Relaxed structures from a DFT study of gaseous Ge(O)H2; name: dihydridooxogermanium

They can include metastable forms and fragments. An ion may have rearranged or come apart. Learned potentials proposed many of the starting structures.

The neutral form of Ge(O)H2 (1 Ge, 2 H and 1 O atoms, singlet), relaxed in ωB97X-D3(BJ):
4
pbc="F F F"
Ge -0.006 0.004 -0.014
O -0.59 0.499 -1.454
H -0.89 -0.256 1.215
H 1.486 -0.247 0.253

The cation of Ge(O)H2 (1 Ge, 2 H and 1 O atoms, charge +1, doublet), relaxed in ωB97X-D3(BJ):
4
pbc="F F F"
Ge 0.044 -0.033 0.108
O -0.58 0.433 -1.431
H -1.013 -0.208 1.179
H 1.55 -0.192 0.143

The anion of Ge(O)H2 (1 Ge, 2 H and 1 O atoms, charge -1, doublet), relaxed in ωB97X-D3(BJ):
4
pbc="F F F"
Ge -0.031 -0.395 -0.064
O -0.616 0.323 -1.491
H -0.822 0.051 1.253
H 1.469 0.02 0.302
